Relaxed point defects in Ca3Al2Cu2S2O5 (I4/mmm)

Each is one defect in a periodic cell, named by the atoms that it adds and removes. Nearby atoms may have rearranged, and its site needn't be the most stable one. Unless it was free, the lattice is the bulk crystal's, which may come from another functional.

One interstitial Cu atom (Al18Ca27Cu19O45S18, charge +1), loosely relaxed in r2SCAN:
127
Lattice="11.1223 0 0 0 11.1223 0 5.5612 5.5612 12.7978" pbc="T T T"
O 0.024 0.002 -0.001
Ca 9.257 5.547 0.031
Ca 5.542 9.241 0.001
O 3.699 11.1 0.004
Al 3.711 3.709 1.753
Al 7.397 3.7 1.757
Al 11.122 3.699 1.762
Al 3.705 7.388 1.757
Al 7.406 7.403 1.76
Al 11.124 7.398 1.759
Al 3.703 11.112 1.77
Al 7.402 11.113 1.76
Al 11.126 11.114 1.761
O 3.702 1.85 2.023
O 7.401 1.842 2.046
O 1.853 3.696 2.023
O 9.257 3.709 2.03
O 7.417 5.554 2.039
O 1.849 7.397 2.037
O 5.559 7.408 2.034
O 9.266 7.392 2.05
O 3.711 9.248 2.027
O 9.264 11.113 2.042
O 11.124 1.844 2.069
O 5.557 3.7 2.05
O 3.707 5.55 2.059
O 11.11 5.548 2.058
O 7.402 9.259 2.062
O 11.123 9.258 2.05
O 1.851 11.115 2.086
O 5.553 11.105 2.078
Ca 9.259 1.878 3.418
Ca 9.255 9.236 3.421
Ca 5.539 1.849 3.473
Ca 1.864 1.858 3.488
Ca 1.854 5.538 3.477
Ca 9.259 5.544 3.507
Ca 5.562 5.557 3.488
Ca 1.878 9.246 3.451
Ca 5.549 9.248 3.502
S 3.697 3.698 4.877
S 7.407 3.724 4.891
S 11.113 3.702 4.889
S 3.73 7.4 4.879
S 7.421 7.404 4.908
S 11.125 7.382 4.912
S 3.701 11.11 4.887
S 7.436 11.116 4.976
S 11.084 11.105 5.006
Cu 11.802 9.112 6.204
Cu 9.622 9.899 6.197
Cu 9.101 12.12 6.164
Cu 6.962 13.054 6.239
Cu 13.046 7.09 6.276
Cu 9.21 3.569 6.403
Cu 5.517 3.839 6.366
Cu 13.032 3.78 6.389
Cu 3.772 5.536 6.391
Cu 11.056 5.475 6.405
Cu 7.443 5.569 6.403
Cu 5.542 7.393 6.403
Cu 9.298 7.43 6.412
Cu 3.561 9.185 6.385
Cu 7.297 9.224 6.381
Cu 5.44 11.034 6.417
Cu 13.089 11.216 6.414
Cu 3.777 13.028 6.391
Cu 11.311 13.072 6.367
S 9.261 5.533 7.878
S 12.974 5.544 7.93
S 5.564 5.56 7.92
S 5.53 9.244 7.896
S 5.538 12.965 7.948
S 12.998 12.989 7.909
S 13.005 9.282 8.012
S 9.182 9.155 8.129
S 9.3 13.038 8.091
Ca 7.387 7.382 9.304
Ca 11.121 7.392 9.283
Ca 14.822 7.399 9.282
Ca 7.397 11.113 9.273
Ca 11.122 11.114 9.27
Ca 14.828 11.113 9.301
Ca 7.404 14.826 9.285
Ca 11.125 14.833 9.302
Ca 14.832 14.832 9.28
O 7.412 5.545 10.745
O 11.113 5.554 10.743
O 5.557 11.109 10.743
O 9.261 11.114 10.737
O 14.826 12.978 10.735
O 12.979 14.824 10.739
O 14.826 5.552 10.779
O 5.547 7.404 10.75
O 9.261 7.398 10.793
O 12.972 7.399 10.764
O 7.4 9.257 10.789
O 11.121 9.257 10.75
O 14.822 9.25 10.754
O 12.969 11.119 10.76
O 7.403 12.967 10.768
O 11.126 12.966 10.773
O 5.554 14.823 10.767
O 9.258 14.822 10.779
Al 9.264 5.548 11.032
Al 12.962 5.548 11.026
Al 5.562 5.553 11.029
Al 5.549 9.262 11.024
Al 9.263 9.259 11.002
Al 12.971 9.264 11.012
Al 5.55 12.959 11.019
Al 9.266 12.966 11.007
Al 12.976 12.968 11.02
Ca 11.107 7.42 12.739
Ca 14.817 7.412 12.715
Ca 7.421 11.108 12.728
Ca 11.113 11.114 12.722
Ca 7.422 14.802 12.736
Ca 14.824 14.815 12.722
Ca 7.428 7.426 12.766
O 9.285 9.289 12.781
O 12.967 9.256 12.787
O 16.654 9.253 12.795
O 9.262 12.942 12.786
O 12.996 12.987 12.791
O 16.66 12.956 12.791
O 12.943 16.659 12.795

One interstitial Al atom (Al19Ca27Cu18O45S18, charge +3), relaxed in r2SCAN:
127
Lattice="11.1223 0 0 0 11.1223 0 5.5612 5.5612 12.7978" pbc="T T T"
Al 7.354 7.354 1.733
Al 11.181 7.352 1.728
Al 7.353 11.182 1.732
Al 11.183 11.183 1.727
Al 3.707 3.708 1.766
Al 7.432 3.707 1.754
Al 11.105 3.707 1.752
Al 3.705 7.431 1.753
Al 3.706 11.105 1.755
O 3.708 1.843 2.026
O 7.442 1.84 2.027
O 11.088 1.841 2.029
O 1.842 3.706 2.026
O 5.573 3.705 2.029
O 3.708 5.574 2.028
O 7.445 5.573 2.026
O 11.086 5.572 2.028
O 1.838 7.444 2.028
O 5.572 7.447 2.025
O 1.84 11.09 2.028
O 5.572 11.087 2.026
O 9.268 3.704 2.064
O 3.706 9.268 2.065
O 7.515 9.269 2.147
Al 9.268 9.269 2.072
O 11.021 9.269 2.135
O 9.269 11.022 2.141
O 9.269 7.517 2.154
Ca 1.86 1.859 3.506
Ca 5.554 1.857 3.509
Ca 9.262 1.87 3.543
Ca 9.262 5.54 3.545
Ca 1.861 5.553 3.506
Ca 5.553 5.553 3.508
Ca 1.871 9.267 3.542
Ca 5.542 9.267 3.546
Ca 9.258 9.262 4.673
S 3.703 3.705 4.878
S 7.413 3.707 4.894
S 11.12 3.707 4.89
S 3.704 7.413 4.894
S 3.706 11.122 4.891
S 7.375 7.374 4.998
S 11.157 7.377 4.992
S 7.376 11.158 4.994
S 11.155 11.155 4.987
Cu 5.542 3.703 6.37
Cu 9.273 3.702 6.376
Cu 12.986 3.703 6.37
Cu 3.703 5.543 6.37
Cu 7.395 5.502 6.426
Cu 11.15 5.504 6.424
Cu 5.501 7.396 6.426
Cu 13.026 7.396 6.423
Cu 3.701 9.274 6.375
Cu 5.504 11.15 6.423
Cu 13.027 11.15 6.419
Cu 3.704 12.987 6.37
Cu 7.396 13.028 6.422
Cu 11.149 13.028 6.419
Cu 9.277 7.241 6.573
Cu 7.241 9.278 6.573
Cu 11.29 9.28 6.572
Cu 9.279 11.29 6.571
S 9.266 9.266 7.769
S 5.559 5.559 7.888
S 12.978 5.56 7.89
S 5.561 12.976 7.888
S 12.976 12.976 7.89
S 9.268 5.497 7.962
S 5.496 9.27 7.96
S 13.034 9.268 7.962
S 9.268 13.033 7.961
Ca 14.83 14.826 9.07
Ca 14.83 7.411 9.241
Ca 14.83 11.127 9.24
Ca 7.408 14.827 9.24
Ca 11.126 14.826 9.243
Ca 7.401 7.404 9.26
Ca 11.132 7.404 9.263
Ca 7.401 11.135 9.26
Ca 11.133 11.135 9.265
O 14.828 5.549 10.667
O 9.266 7.419 10.723
O 7.419 9.27 10.724
O 11.118 9.27 10.72
O 9.266 11.118 10.722
O 14.828 12.988 10.667
O 5.549 14.829 10.669
O 12.988 14.83 10.668
O 7.411 5.556 10.757
O 11.124 5.554 10.759
O 5.556 7.412 10.756
O 12.979 7.41 10.76
O 14.827 9.268 10.765
O 5.554 11.123 10.759
O 12.982 11.126 10.763
O 7.409 12.979 10.761
O 11.125 12.981 10.765
O 9.265 14.829 10.763
Al 5.575 5.577 10.972
Al 9.268 5.567 10.994
Al 12.959 5.575 10.977
Al 5.566 9.267 10.991
Al 9.269 9.268 10.988
Al 12.967 9.268 10.995
Al 5.573 12.96 10.973
Al 9.267 12.969 10.993
Al 12.96 12.962 10.979
Ca 14.831 14.831 12.105
Ca 7.452 7.452 12.747
Ca 11.081 7.452 12.748
Ca 14.828 7.464 12.656
Ca 14.828 11.068 12.659
Ca 7.463 14.828 12.658
Ca 11.068 14.828 12.658
O 9.266 5.561 12.777
O 5.562 9.266 12.774
O 9.268 9.27 12.774
O 12.969 9.266 12.777
Ca 7.451 11.083 12.75
Ca 11.082 11.082 12.752
O 9.265 12.971 12.775
O 13.062 13.059 12.774
O 16.596 13.051 12.768
O 13.053 16.6 12.772
O 16.604 16.609 12.767

One interstitial Al atom (Al19Ca27Cu18O45S18, charge +2, atomic moments summing to 0.5 μB), loosely relaxed in r2SCAN:
127
Lattice="11.1223 0 0 0 11.1223 0 5.5612 5.5612 12.7978" pbc="T T T"
Al 3.707 3.707 1.778
Al 7.432 3.707 1.765
Al 11.103 3.708 1.765
Al 3.706 7.433 1.765
Al 7.37 7.37 1.756
Al 11.166 7.37 1.756
Al 9.268 9.268 1.759
Al 3.707 11.103 1.765
Al 7.37 11.166 1.756
Al 11.166 11.167 1.756
O 3.707 1.842 2.041
O 7.439 1.842 2.048
O 11.095 1.843 2.048
O 1.842 3.707 2.041
O 5.571 3.707 2.041
O 3.707 5.571 2.041
O 7.44 5.571 2.047
O 11.095 5.572 2.049
O 1.842 7.439 2.049
O 5.571 7.44 2.047
O 1.842 11.096 2.048
O 5.571 11.096 2.049
O 9.267 3.707 2.075
O 3.707 9.268 2.076
O 9.267 7.51 2.22
O 7.51 9.268 2.221
O 11.026 9.268 2.219
O 9.267 11.026 2.22
Ca 1.857 1.858 3.523
Ca 5.557 1.858 3.525
Ca 1.857 5.556 3.524
Ca 5.556 5.556 3.524
Ca 9.267 1.864 3.559
Ca 9.266 5.549 3.56
Ca 1.864 9.268 3.559
Ca 5.549 9.267 3.56
Ca 9.266 9.268 4.323
S 3.704 3.705 4.886
S 7.413 3.707 4.9
S 11.121 3.707 4.898
S 3.705 7.414 4.9
S 3.705 11.122 4.898
S 7.392 7.392 4.989
S 11.142 7.395 4.989
S 7.393 11.143 4.989
S 11.143 11.143 4.988
Cu 5.551 3.702 6.369
Cu 9.272 3.705 6.379
Cu 12.973 3.702 6.371
Cu 7.405 5.526 6.424
Cu 11.132 5.531 6.424
Cu 3.702 5.553 6.369
Cu 5.525 7.405 6.424
Cu 13.006 7.407 6.427
Cu 3.704 9.273 6.379
Cu 5.53 11.133 6.424
Cu 13.003 11.13 6.428
Cu 3.702 12.974 6.371
Cu 7.406 13.007 6.427
Cu 11.128 13.004 6.428
Cu 9.267 7.334 6.529
Cu 7.333 9.268 6.53
Cu 11.197 9.27 6.53
Cu 9.269 11.197 6.53
S 9.268 5.525 7.935
S 5.556 5.556 7.888
S 12.979 5.555 7.89
S 5.524 9.268 7.935
S 9.267 9.266 7.882
S 13.008 9.267 7.936
S 5.555 12.979 7.891
S 9.268 13.009 7.937
S 12.978 12.978 7.892
Ca 14.829 14.83 9.042
Ca 14.83 7.42 9.235
Ca 14.829 11.116 9.235
Ca 7.419 14.83 9.235
Ca 11.114 14.83 9.235
Ca 7.414 7.415 9.267
Ca 11.119 7.414 9.267
Ca 7.414 11.12 9.267
Ca 11.119 11.12 9.268
O 14.829 5.574 10.648
O 14.828 12.962 10.648
O 5.574 14.829 10.649
O 12.962 14.829 10.648
O 7.421 5.561 10.739
O 11.114 5.56 10.738
O 5.56 7.422 10.739
O 9.267 7.419 10.742
O 12.975 7.421 10.738
O 7.419 9.268 10.743
O 11.116 9.268 10.742
O 5.559 11.115 10.738
O 9.267 11.117 10.743
O 12.975 11.115 10.738
O 7.42 12.976 10.738
O 11.114 12.976 10.739
O 14.828 9.268 10.764
O 9.267 14.829 10.764
Al 5.59 5.591 10.973
Al 9.268 5.571 11.002
Al 12.944 5.591 10.973
Al 5.57 9.268 11.002
Al 9.268 9.268 11.011
Al 12.964 9.268 11.002
Al 5.59 12.945 10.973
Al 12.944 12.945 10.973
Al 9.267 12.965 11.002
Ca 14.828 14.829 11.96
Ca 14.829 7.451 12.671
Ca 14.829 11.086 12.67
Ca 7.45 14.83 12.671
Ca 11.085 14.83 12.671
Ca 7.44 7.44 12.773
Ca 11.095 7.441 12.774
O 9.267 9.268 12.794
O 12.981 9.267 12.786
O 16.675 9.269 12.786
Ca 7.44 11.095 12.774
Ca 11.095 11.095 12.775
O 9.267 12.982 12.785
O 12.999 13 12.774
O 16.658 12.999 12.774
O 9.269 16.676 12.786
O 12.999 16.658 12.774
O 16.658 16.659 12.774

O in place of one Ca atom (Al18Ca26Cu18O46S18, charge -2), relaxed in r2SCAN:
126
Lattice="11.1223 0 0 0 11.1223 0 5.5612 5.5612 12.7978" pbc="T T T"
O 7.503 0.022 0.011
O 7.284 3.655 0.025
O 3.895 3.79 0.02
O 0.006 4.114 0.015
Ca 1.952 5.529 0.036
Ca 9.239 5.555 0.032
O 7.357 7.427 0.019
O 11.1 7.369 0.027
O 3.813 7.467 0.017
O 3.758 10.967 0.007
Ca 9.215 1.917 0.077
Ca 1.891 9.227 0.14
Ca 9.245 9.192 0.128
O 11.077 10.666 0.06
Al 11.184 3.722 1.729
Al 3.709 3.664 1.771
Al 7.377 3.692 1.799
Al 3.75 7.418 1.798
Al 7.39 7.405 1.798
Al 11.13 7.378 1.816
Al 3.669 11.134 1.761
Al 7.435 11.122 1.789
Al 11.154 11.101 1.762
O 11.08 1.86 1.983
O 9.265 3.721 1.98
O 7.391 5.546 2.046
O 3.742 5.568 2.047
O 1.886 7.403 1.999
O 9.243 7.389 2.037
O 5.578 11.112 2.024
O 3.749 1.829 2.087
O 7.441 1.842 2.088
O 1.882 3.762 2.094
O 5.575 7.424 2.143
O 3.71 9.263 2.108
O 7.434 9.268 2.053
O 1.841 11.046 2.125
O 9.295 11.097 2.092
O 5.559 3.68 2.169
O 11.129 5.578 2.219
O 11.124 9.191 2.202
Ca 1.845 1.851 3.408
Ca 5.567 1.826 3.534
Ca 9.296 1.857 3.5
Ca 5.556 5.543 3.543
Ca 9.258 5.537 3.52
Ca 1.888 5.56 3.54
Ca 5.567 9.29 3.523
Ca 9.275 9.255 3.549
Ca 1.863 9.241 3.568
S 3.703 3.694 4.908
S 7.439 3.695 4.888
S 11.129 3.682 4.905
S 3.704 7.407 4.905
S 7.435 7.407 4.887
S 11.134 7.401 4.938
S 3.708 11.131 4.898
S 7.432 11.127 4.884
S 11.133 11.137 4.914
Cu 5.57 3.695 6.379
Cu 9.279 3.697 6.384
Cu 12.985 3.695 6.382
Cu 3.716 5.548 6.392
Cu 7.424 5.542 6.387
Cu 11.131 5.539 6.374
Cu 5.588 7.424 6.388
Cu 9.267 7.402 6.397
Cu 12.987 7.405 6.413
Cu 3.702 9.279 6.373
Cu 7.445 9.277 6.375
Cu 11.13 9.268 6.379
Cu 5.577 11.135 6.375
Cu 9.285 11.138 6.38
Cu 12.977 11.136 6.383
Cu 3.706 12.967 6.391
Cu 7.436 12.971 6.378
Cu 11.146 12.983 6.417
S 5.573 5.556 7.829
S 5.568 9.296 7.813
S 12.968 5.543 7.884
S 9.292 5.551 7.869
S 9.289 9.278 7.868
S 12.979 9.282 7.886
S 5.578 12.976 7.858
S 9.276 12.975 7.889
S 12.992 12.974 7.911
Ca 14.727 7.421 9.188
Ca 7.54 7.436 9.255
Ca 11.135 7.389 9.287
Ca 7.462 11.143 9.276
Ca 11.127 11.13 9.289
Ca 14.812 11.11 9.299
Ca 7.414 14.807 9.26
Ca 14.851 14.824 9.281
Ca 11.134 14.861 9.294
O 5.554 7.792 10.151
O 7.378 5.532 10.618
O 5.569 11.166 10.585
O 14.899 5.591 10.663
O 9.321 7.395 10.726
O 12.99 7.411 10.727
O 11.125 9.247 10.674
O 11.145 13.029 10.711
O 5.563 14.749 10.652
O 9.267 14.839 10.694
O 11.15 5.551 10.796
O 7.477 9.369 10.75
O 12.93 11.125 10.787
O 9.344 11.153 10.778
O 14.811 12.941 10.783
O 7.447 12.955 10.816
O 13.018 14.847 10.761
O 14.804 9.313 10.894
Al 13.035 5.568 11.034
Al 5.572 12.956 11.04
Al 9.295 13.002 11.034
Al 12.975 12.989 11.04
Al 5.601 5.421 11.133
Al 9.192 5.571 11.055
Al 9.269 9.243 11.068
Al 12.953 9.262 11.052
Al 5.629 9.393 11.076
O 5.594 7.248 11.549
Ca 11.017 7.377 12.773
Ca 11.119 11.115 12.776
Ca 11.123 14.885 12.757

O in place of one Ca atom (Al18Ca26Cu18O46S18, charge -4), loosely relaxed in r2SCAN:
126
Lattice="11.1223 0 0 0 11.1223 0 5.5612 5.5612 12.7978" pbc="T T T"
Ca 9.46 9.225 0.01
Al 11.24 11.645 1.372
Al 3.74 3.667 1.743
Al 11.208 3.704 1.672
Al 3.625 11.138 1.735
Al 7.33 3.701 1.769
Al 11.131 7.254 1.77
Al 3.76 7.422 1.768
Al 7.396 7.419 1.758
Al 7.436 11.123 1.755
O 9.208 3.717 1.854
O 1.921 7.288 1.907
O 9.362 11.221 1.873
O 1.942 3.79 2.036
O 7.318 5.542 2.017
O 3.827 5.57 2.021
O 9.207 7.285 1.976
O 7.492 9.293 2.028
O 3.776 1.829 2.067
O 7.397 1.842 2.067
O 3.651 9.271 2.081
O 5.562 11.077 2.075
O 1.793 11.168 2.055
O 5.55 3.665 2.219
O 5.584 7.49 2.154
O 11.118 8.967 2.19
O 11.121 5.508 2.309
O 11.153 2.05 2.443
Ca 1.766 9.284 3.434
Ca 9.361 9.297 3.413
Ca 5.561 1.804 3.533
Ca 1.918 1.887 3.511
Ca 9.27 1.867 3.505
Ca 1.913 5.545 3.518
Ca 9.228 5.508 3.492
Ca 5.559 5.564 3.539
Ca 5.558 9.303 3.521
S 7.464 11.119 4.839
S 3.709 3.71 4.922
S 7.444 3.701 4.882
S 3.69 7.417 4.876
S 7.448 7.414 4.859
S 3.69 11.124 4.882
S 11.132 3.725 5.018
S 11.144 7.388 4.969
S 11.133 11.123 4.954
Cu 7.456 9.276 6.339
Cu 5.575 11.122 6.343
Cu 5.577 3.704 6.392
Cu 9.243 3.71 6.431
Cu 13.015 3.722 6.442
Cu 3.72 5.588 6.384
Cu 7.425 5.571 6.369
Cu 11.139 5.558 6.434
Cu 5.585 7.428 6.362
Cu 9.27 7.397 6.381
Cu 12.991 7.402 6.426
Cu 3.687 9.269 6.352
Cu 11.133 9.268 6.375
Cu 9.285 11.142 6.389
Cu 12.981 11.131 6.409
Cu 3.703 12.964 6.39
Cu 7.437 12.959 6.362
Cu 11.148 12.986 6.423
S 5.572 5.562 7.819
S 5.574 9.287 7.762
S 5.582 12.952 7.807
S 9.253 5.563 7.897
S 13.026 5.558 7.941
S 9.273 9.267 7.855
S 13.004 9.264 7.898
S 9.252 12.974 7.903
S 13.013 12.975 7.921
Ca 11.125 7.366 9.248
Ca 11.123 11.126 9.239
Ca 7.479 7.45 9.268
Ca 14.831 7.429 9.274
Ca 7.473 11.106 9.262
Ca 14.791 11.07 9.286
Ca 7.332 14.845 9.34
Ca 11.121 14.864 9.257
Ca 14.925 14.859 9.374
O 5.593 7.611 10.334
O 5.56 11.069 10.474
O 11.112 9.227 10.561
O 11.146 13.051 10.624
O 5.565 14.529 10.585
O 11.124 5.516 10.704
O 7.356 5.607 10.725
O 9.337 7.391 10.713
O 12.96 7.403 10.712
O 7.503 9.353 10.747
O 9.214 14.833 10.698
O 13.05 14.855 10.749
O 9.39 11.13 10.758
O 12.881 11.104 10.762
O 14.769 12.847 10.801
O 14.923 5.661 10.903
O 14.77 9.279 10.927
O 7.484 12.847 10.873
Al 9.187 5.578 11.046
Al 12.999 5.562 11.027
Al 9.301 9.228 11.036
Al 12.892 9.262 11.01
Al 5.568 12.817 11.008
Al 9.322 12.981 11.009
Al 12.959 12.982 11.021
Al 5.646 9.261 11.112
Al 5.677 6.082 11.405
O 12.841 5.622 12.79
O 16.622 7.233 12.787
Ca 10.964 7.336 12.788
Ca 14.453 7.5 12.788
O 12.713 9.213 12.788
O 9.518 9.333 12.788
O 5.633 9.837 12.79
Ca 7.574 11.079 12.787
Ca 11.12 11.133 12.787
Ca 14.785 11.102 12.788
O 16.649 12.776 12.788
O 9.467 13.018 12.788
O 12.824 12.976 12.788
Ca 7.416 14.694 12.779
Ca 11.138 14.888 12.783
O 5.704 16.007 12.788
O 9.394 16.558 12.789

O in place of one Ca atom (Al18Ca26Cu18O46S18, charge -3, atomic moments summing to 0.8 μB), relaxed in r2SCAN:
126
Lattice="11.1223 0 0 0 11.1223 0 5.5612 5.5612 12.7978" pbc="T T T"
O 3.956 3.78 0.046
O 11.068 3.766 0.039
O 3.728 7.436 0.023
O 7.414 7.405 0.024
O 11.04 10.858 0.049
O 3.844 10.974 0.021
O 7.389 11.09 0.023
Ca 5.506 1.812 0.069
O 7.196 3.694 0.056
Ca 5.557 5.571 0.057
O 11.128 7.61 0.055
Ca 1.886 9.312 0.074
Ca 9.249 9.257 0.054
Al 11.177 3.649 1.767
Al 3.714 3.663 1.786
Al 7.389 3.683 1.808
Al 3.709 7.402 1.801
Al 7.426 7.394 1.802
Al 11.137 7.429 1.809
Al 3.7 11.121 1.779
Al 7.42 11.112 1.802
Al 11.157 11.104 1.788
O 9.261 3.688 2.04
O 3.769 1.83 2.091
O 7.403 1.839 2.076
O 11.093 1.821 2.108
O 1.88 3.729 2.115
O 7.414 5.54 2.071
O 3.72 5.552 2.065
O 11.135 5.56 2.053
O 1.86 7.417 2.074
O 5.573 7.396 2.083
O 9.279 7.402 2.07
O 3.723 9.245 2.114
O 7.425 9.248 2.082
O 1.867 11.049 2.093
O 5.576 11.097 2.113
O 9.27 11.102 2.069
O 5.562 3.694 2.219
O 11.13 9.255 2.219
Ca 1.867 1.831 3.436
Ca 9.271 1.842 3.51
Ca 5.558 5.541 3.532
Ca 9.291 5.527 3.49
Ca 1.862 5.553 3.513
Ca 5.568 9.254 3.548
Ca 9.28 9.263 3.53
Ca 5.568 1.835 3.552
Ca 1.867 9.25 3.556
S 7.498 7.328 4.827
S 3.706 3.692 4.946
S 7.434 3.687 4.935
S 11.131 3.688 4.909
S 3.658 7.338 4.85
S 11.137 7.388 4.935
S 11.135 11.119 4.947
S 3.652 11.174 4.858
S 7.484 11.166 4.852
Cu 5.589 7.16 6.218
Cu 7.676 9.243 6.219
Cu 3.519 9.264 6.26
Cu 5.555 11.315 6.258
Cu 5.562 3.699 6.426
Cu 9.307 3.683 6.429
Cu 12.972 3.692 6.425
Cu 3.682 5.527 6.434
Cu 7.469 5.508 6.423
Cu 11.147 5.526 6.421
Cu 9.312 7.351 6.429
Cu 12.972 7.378 6.429
Cu 11.139 9.251 6.426
Cu 9.309 11.148 6.43
Cu 12.968 11.149 6.43
Cu 3.675 12.99 6.437
Cu 7.452 12.986 6.429
Cu 11.146 12.983 6.427
S 5.608 9.232 7.055
S 9.28 5.542 7.909
S 5.575 5.575 7.902
S 12.991 5.55 7.923
S 9.253 9.247 7.901
S 13.025 9.256 7.912
S 5.566 12.925 7.911
S 9.277 12.955 7.922
S 12.984 12.961 7.939
O 5.503 9.297 9.239
Ca 11.133 7.388 9.296
Ca 11.121 11.113 9.313
Ca 7.43 14.808 9.295
Ca 11.128 14.818 9.314
Ca 14.83 14.824 9.314
Ca 14.938 7.509 9.369
Ca 7.312 11.009 9.362
Ca 14.948 10.99 9.402
Ca 7.33 7.486 9.471
O 7.425 5.5 10.722
O 11.135 5.534 10.735
O 9.319 7.392 10.722
O 11.124 9.255 10.656
O 5.564 14.814 10.66
O 9.285 14.807 10.729
O 14.825 5.537 10.76
O 12.977 7.4 10.752
O 9.284 11.119 10.759
O 12.977 11.104 10.763
O 7.42 12.966 10.752
O 11.134 12.967 10.767
O 14.837 12.964 10.765
O 12.978 14.808 10.77
O 5.509 7.326 10.94
O 7.492 9.31 10.925
Al 12.986 5.56 11.041
O 14.754 9.25 11.033
O 5.57 11.185 11.016
Al 12.993 12.948 11.044
Al 9.26 12.958 11.04
Al 5.601 5.52 11.104
Al 9.243 5.574 11.063
Al 5.61 9.209 11.06
Al 9.298 9.219 11.1
Al 12.926 9.243 11.096
Al 5.578 13.012 11.093
Ca 14.983 7.418 12.777
Ca 7.408 10.967 12.762
Ca 14.907 11.038 12.785
Ca 11.123 14.82 12.771

O in place of one Cu atom (Al18Ca27Cu17O46S18, charge -1), loosely relaxed in r2SCAN:
126
Lattice="11.1223 0 0 0 11.1223 0 5.5612 5.5612 12.7978" pbc="T T T"
Ca 1.882 1.848 0.004
Ca 5.58 1.889 -0.001
Ca 9.26 1.856 0.033
O 0.053 3.623 0.018
O 7.402 3.76 0.002
Ca 9.283 5.576 0.028
O 7.434 7.404 0.013
O 0.01 7.522 0.024
Ca 9.257 9.298 0.036
Ca 1.837 5.586 0.051
Al 3.737 11.136 1.74
Al 3.716 3.735 1.769
Al 7.415 3.733 1.778
Al 11.132 3.691 1.798
Al 3.724 7.409 1.762
Al 7.425 7.425 1.794
Al 11.121 7.456 1.794
Al 7.386 11.137 1.77
Al 11.142 11.136 1.762
O 1.895 11.133 1.926
O 3.724 1.878 2.025
O 7.395 1.876 2.03
O 5.563 3.74 2.05
O 9.278 3.708 2.021
O 11.125 5.575 1.986
O 1.858 7.419 2.046
O 3.733 9.269 2.001
O 9.249 11.141 1.951
O 11.131 1.834 2.127
O 1.861 3.718 2.059
O 3.696 5.573 2.083
O 7.445 5.575 2.088
O 5.57 7.409 2.057
O 9.279 7.443 2.075
O 7.41 9.283 2.053
O 11.124 9.312 2.112
O 5.552 11.14 2.101
Ca 1.887 1.873 3.524
Ca 5.545 1.877 3.533
Ca 9.235 1.858 3.547
Ca 1.839 5.557 3.541
Ca 5.57 5.571 3.53
Ca 9.297 5.565 3.533
Ca 1.907 9.249 3.468
Ca 5.554 9.283 3.525
Ca 9.253 9.348 3.566
O 9.99 11.231 4.814
S 3.706 3.717 4.919
S 7.41 3.729 4.906
S 11.127 3.69 4.885
S 3.727 7.423 4.914
S 7.417 7.43 4.914
S 11.15 7.42 4.907
S 7.222 11.151 4.911
S 3.622 11.118 4.952
S 11.644 11.064 4.97
Cu 9.353 3.627 6.387
Cu 12.884 3.627 6.41
Cu 5.552 3.737 6.423
Cu 3.692 5.532 6.419
Cu 7.465 5.546 6.402
Cu 11.125 5.526 6.383
Cu 5.571 7.402 6.421
Cu 9.297 7.437 6.377
Cu 13.013 7.377 6.4
Cu 3.718 9.264 6.425
Cu 7.378 9.281 6.388
Cu 5.483 11.153 6.443
Cu 3.69 13.019 6.427
Cu 7.358 13.049 6.41
Cu 11.32 9.246 6.462
Cu 9.009 11.208 6.62
Cu 13.037 11.208 6.715
S 9.344 9.3 7.806
S 5.575 5.576 7.908
S 9.275 5.584 7.893
S 12.99 5.566 7.906
S 5.576 9.286 7.924
S 5.544 12.993 7.935
S 9.255 13.024 7.938
S 13.058 9.233 8.005
S 13 13.043 8.009
Ca 11.131 11.164 9.247
Ca 11.127 14.819 9.247
Ca 7.439 7.434 9.261
Ca 11.141 7.441 9.264
Ca 14.843 7.423 9.301
Ca 7.41 11.158 9.289
Ca 14.855 11.151 9.321
Ca 7.435 14.838 9.267
Ca 14.832 14.841 9.296
O 11.134 5.572 10.661
O 5.583 7.415 10.713
O 9.291 7.445 10.731
O 7.425 9.281 10.716
O 9.27 11.138 10.706
O 12.994 11.141 10.746
O 5.579 14.865 10.728
O 7.445 5.581 10.771
O 14.824 5.58 10.782
O 12.972 7.434 10.787
O 11.129 9.31 10.75
O 14.853 9.277 10.795
O 5.577 11.138 10.842
O 7.41 13.002 10.778
O 11.132 12.977 10.79
O 14.854 12.999 10.796
O 9.285 14.841 10.772
O 12.971 14.843 10.785
Al 5.573 5.58 11.018
Al 9.303 5.585 10.996
Al 12.965 5.576 11.021
Al 5.583 9.262 11.041
Al 9.273 9.296 11.011
Al 12.989 9.29 11.018
Al 9.268 12.982 11.006
Al 12.997 12.991 11.022
Al 5.57 13.015 11.052
Ca 11.142 11.147 12.74
Ca 7.444 14.858 12.748
O 5.57 5.586 12.789
O 9.376 5.597 12.769
O 12.884 5.571 12.795
O 9.26 9.313 12.789
O 9.268 12.943 12.788
Ca 11.13 14.823 12.751
